Relaxed structures: MgSbSe2I

Films of MgSbSe2I with (010) faces were cut to different thicknesses. Each has the bulk's composition, and bare surfaces. Indices refer to the conventional cell of the ordered crystal (C2/m). The in-plane lattice was held at the bulk's, and all atoms relaxed.

The (010) surface of MgSbSe2I (C2/m), 4.0 Å film, relaxed in HSE06:
20
Lattice="10.3645 -0.0075 0 -0.3823 13.5347 0 0 0 15.021" pbc="T T F"
I 4.332 2.262 5.885
I 5.65 11.266 5.885
Se 0.376 2.412 6.039
Se 9.606 11.116 6.039
Mg 5.182 -0.004 6.99
Mg 0 0 7.124
Sb 8.376 3.124 7.106
Se 2.225 5.989 7.057
Se 7.757 7.538 7.057
Sb 1.606 10.404 7.106
Sb 1.798 3.636 7.915
Mg -0.191 6.767 7.897
Sb 8.185 9.891 7.915
Se 7.948 0.771 7.964
Mg 4.991 6.764 8.031
Se 2.034 12.757 7.964
Se 9.798 4.348 8.982
Se 0.185 9.179 8.982
I 5.841 4.498 9.136
I 4.141 9.029 9.136

The (010) surface of MgSbSe2I (C2/m), 4.0 Å film, relaxed in PBEsol:
20
Lattice="10.047 0 0 -0.361 13.2276 0 0 0 15.021" pbc="T T F"
I 4.231 2.281 5.872
I 5.455 10.946 5.872
Se 0.337 2.365 6.007
Se 9.349 10.862 6.007
Se 2.25 5.9 6.99
Se 7.436 7.327 6.99
Mg 0 0 7.122
Mg 5.023 0 7.096
Sb 8.007 3.105 7.177
Sb 1.679 10.123 7.177
Sb 1.859 3.509 7.844
Sb 7.827 9.719 7.844
Mg -0.18 6.614 7.899
Mg 4.843 6.614 7.925
Se 7.617 0.713 8.031
Se 2.069 12.514 8.031
Se 9.53 4.249 9.014
Se 0.156 8.979 9.014
I 5.636 4.332 9.149
I 4.05 8.895 9.149

The (010) surface of MgSbSe2I (C2/m), 4.0 Å film, relaxed in r2SCAN:
20
Lattice="10.3504 -0.009 0 -0.3838 13.5393 0 0 0 15.021" pbc="T T F"
I 4.342 2.266 5.876
I 5.625 11.264 5.876
Se 0.373 2.403 6.037
Se 9.594 11.128 6.037
Mg 5.175 -0.005 7.018
Mg 0 0 7.125
Sb 8.343 3.122 7.112
Se 2.242 6.007 7.057
Se 7.725 7.524 7.057
Sb 1.624 10.408 7.112
Sb 1.816 3.638 7.909
Mg -0.192 6.77 7.896
Sb 8.151 9.892 7.909
Se 7.917 0.754 7.965
Mg 4.983 6.765 8.003
Se 2.05 12.776 7.965
Se 9.786 4.358 8.984
Se 0.181 9.172 8.984
I 5.817 4.494 9.145
I 4.15 9.036 9.145

The (010) surface of MgSbSe2I (C2/m), 6.1 Å film, relaxed in HSE06:
30
Lattice="10.3645 -0.0075 0 -0.3823 13.5347 0 0 0 17.042" pbc="T T F"
I 4.139 1.673 6.483
Se 0.599 1.767 6.47
Se 2.33 5.952 6.467
Se 7.652 7.575 6.467
Se 9.383 11.76 6.47
I 5.844 11.854 6.483
Sb 8.772 2.737 6.65
Sb 1.21 10.79 6.65
Mg -0.191 6.767 6.849
Mg 4.991 6.764 6.852
Mg 0 0 8.521
Mg 5.182 -0.004 8.521
Se 7.864 1.148 8.521
Sb 2.231 4.234 8.521
I 5.519 4.65 8.521
Se 9.859 4.754 8.521
Se 0.123 8.774 8.521
I 4.463 8.877 8.521
Sb 7.752 9.293 8.521
Se 2.119 12.38 8.521
Mg -0.191 6.767 10.193
Mg 4.991 6.764 10.19
Sb 8.772 2.737 10.392
Sb 1.21 10.79 10.392
I 4.139 1.673 10.559
Se 0.599 1.767 10.572
Se 2.33 5.952 10.575
Se 7.652 7.575 10.575
Se 9.383 11.76 10.572
I 5.844 11.854 10.559

The (010) surface of MgSbSe2I (C2/m), 6.1 Å film, relaxed in PBEsol:
30
Lattice="10.047 0 0 -0.361 13.2276 0 0 0 17.042" pbc="T T F"
Se 2.257 5.685 6.438
Se 7.429 7.542 6.438
I 3.992 1.664 6.49
Se 0.657 1.809 6.539
Se 9.029 11.419 6.539
I 5.694 11.563 6.49
Sb 8.44 2.76 6.682
Sb 1.246 10.467 6.682
Mg -0.18 6.614 6.789
Mg 4.843 6.614 6.848
Mg 0 0 8.521
Mg 5.023 0 8.521
Se 7.562 1.086 8.521
Sb 2.169 3.835 8.521
I 5.456 4.511 8.521
Se 9.495 4.627 8.521
Se 0.191 8.601 8.521
I 4.23 8.716 8.521
Sb 7.517 9.392 8.521
Se 2.124 12.141 8.521
Mg 4.843 6.614 10.194
Mg -0.18 6.614 10.253
Sb 8.44 2.76 10.36
Sb 1.246 10.467 10.36
Se 0.657 1.809 10.503
Se 9.029 11.419 10.503
I 3.992 1.664 10.552
Se 2.257 5.685 10.604
Se 7.429 7.542 10.604
I 5.694 11.563 10.552

The (010) surface of MgSbSe2I (C2/m), 6.1 Å film, relaxed in r2SCAN:
30
Lattice="10.3504 -0.009 0 -0.3838 13.5393 0 0 0 17.042" pbc="T T F"
Se 0.569 1.75 6.437
Se 2.337 5.966 6.445
Se 7.63 7.564 6.445
Se 9.398 11.78 6.437
I 4.125 1.671 6.467
I 5.841 11.859 6.467
Sb 8.722 2.723 6.622
Sb 1.244 10.807 6.622
Mg -0.192 6.77 6.846
Mg 4.983 6.765 6.835
Mg 0 0 8.521
Mg 5.175 -0.005 8.521
Se 7.834 1.134 8.521
Sb 2.233 4.259 8.521
I 5.536 4.656 8.521
Se 9.829 4.765 8.521
Se 0.138 8.766 8.521
I 4.431 8.874 8.521
Sb 7.734 9.271 8.521
Se 2.133 12.397 8.521
Mg -0.192 6.77 10.196
Mg 4.983 6.765 10.207
Sb 8.722 2.723 10.42
Sb 1.244 10.807 10.42
I 4.125 1.671 10.575
Se 0.569 1.75 10.605
Se 2.337 5.966 10.597
Se 7.63 7.564 10.597
Se 9.398 11.78 10.605
I 5.841 11.859 10.575

The (010) surface of MgSbSe2I (C2/m), 8.1 Å film, relaxed in HSE06:
40
Lattice="10.3645 -0.0075 0 -0.3823 13.5347 0 0 0 19.0631" pbc="T T F"
Se 0.533 2.079 6.213
Se 2.274 5.832 6.19
Se 7.708 7.696 6.19
Se 9.449 11.448 6.213
I 4.272 1.915 6.305
I 5.71 11.613 6.305
Sb 8.531 2.936 6.905
Mg -0.191 6.767 6.896
Sb 1.451 10.591 6.905
Mg 4.991 6.764 6.953
Mg 0 0 7.813
Sb 1.922 3.835 7.785
Sb 8.061 9.693 7.785
Mg 5.182 -0.004 8.129
Se 9.766 4.701 8.423
Se 0.216 8.826 8.423
Se 8.047 1.049 8.569
Se 1.936 12.479 8.569
I 5.835 4.92 8.686
I 4.148 8.607 8.686
I 4.339 1.839 10.377
I 5.643 11.688 10.377
Se 2.127 5.711 10.494
Se 7.855 7.816 10.494
Se 0.408 2.059 10.64
Se 9.575 11.468 10.64
Mg 4.991 6.764 10.935
Sb 8.252 2.925 11.278
Mg -0.191 6.767 11.251
Sb 1.731 10.602 11.278
Mg 5.182 -0.004 12.11
Mg 0 0 12.167
Sb 1.642 3.824 12.158
Sb 8.34 9.704 12.158
I 5.901 4.845 12.758
I 4.081 8.682 12.758
Se 7.9 0.928 12.873
Se 9.64 4.681 12.85
Se 0.342 8.846 12.85
Se 2.083 12.599 12.873

The (010) surface of MgSbSe2I (C2/m), 8.1 Å film, relaxed in PBEsol:
40
Lattice="10.047 0 0 -0.361 13.2276 0 0 0 19.0631" pbc="T T F"
Se 2.266 5.692 6.157
Se 7.42 7.536 6.157
I 4.173 1.907 6.303
Se 0.509 1.978 6.326
Se 9.177 11.25 6.326
I 5.513 11.321 6.303
Mg -0.18 6.614 6.909
Mg 4.843 6.614 6.885
Sb 8.194 2.903 7.01
Sb 1.492 10.325 7.01
Sb 1.976 3.725 7.848
Sb 7.71 9.503 7.848
Mg 0 0 8.046
Mg 5.023 0 8.184
Se 9.484 4.64 8.54
Se 0.202 8.588 8.54
Se 7.662 1.006 8.688
I 5.683 4.765 8.666
I 4.003 8.463 8.666
Se 2.024 12.222 8.688
I 4.183 1.849 10.397
Se 2.205 5.608 10.375
Se 7.481 7.62 10.375
I 5.503 11.378 10.397
Se 0.382 1.974 10.524
Se 9.304 11.254 10.524
Mg 4.843 6.614 10.879
Mg -0.18 6.614 11.017
Sb 7.89 2.889 11.215
Sb 1.796 10.339 11.215
Sb 1.672 3.711 12.053
Sb 8.014 9.516 12.053
Mg 0 0 12.154
Mg 5.023 0 12.178
Se 9.358 4.636 12.737
Se 0.328 8.592 12.737
I 5.693 4.707 12.76
I 3.993 8.521 12.76
Se 7.6 0.922 12.906
Se 2.086 12.306 12.906

The (010) surface of MgSbSe2I (C2/m), 8.1 Å film, relaxed in r2SCAN:
40
Lattice="10.3504 -0.009 0 -0.3838 13.5393 0 0 0 19.0631" pbc="T T F"
Se 0.536 2.06 6.22
Se 2.286 5.846 6.174
Se 7.68 7.684 6.174
Se 9.431 11.471 6.22
I 4.29 1.923 6.29
I 5.677 11.607 6.29
Sb 8.51 2.93 6.898
Mg -0.192 6.77 6.883
Mg 4.983 6.765 6.933
Sb 1.457 10.601 6.898
Mg 0 0 7.839
Sb 1.943 3.842 7.776
Sb 8.023 9.688 7.776
Mg 5.175 -0.005 8.136
Se 9.749 4.713 8.419
Se 0.217 8.817 8.419
Se 8.007 1.034 8.565
Se 1.959 12.496 8.565
I 5.831 4.919 8.68
I 4.136 8.611 8.68
I 4.327 1.841 10.383
I 5.639 11.689 10.383
Se 2.151 5.727 10.498
Se 7.815 7.804 10.498
Se 0.409 2.047 10.644
Se 9.558 11.483 10.644
Mg 4.983 6.765 10.927
Mg -0.192 6.77 11.224
Sb 8.215 2.918 11.287
Sb 1.751 10.612 11.287
Mg 5.175 -0.005 12.13
Mg 0 0 12.181
Sb 1.649 3.831 12.165
Sb 8.318 9.7 12.165
Se 9.622 4.701 12.843
I 5.868 4.838 12.773
I 4.098 8.693 12.773
Se 0.344 8.829 12.843
Se 7.872 0.914 12.889
Se 2.094 12.616 12.889
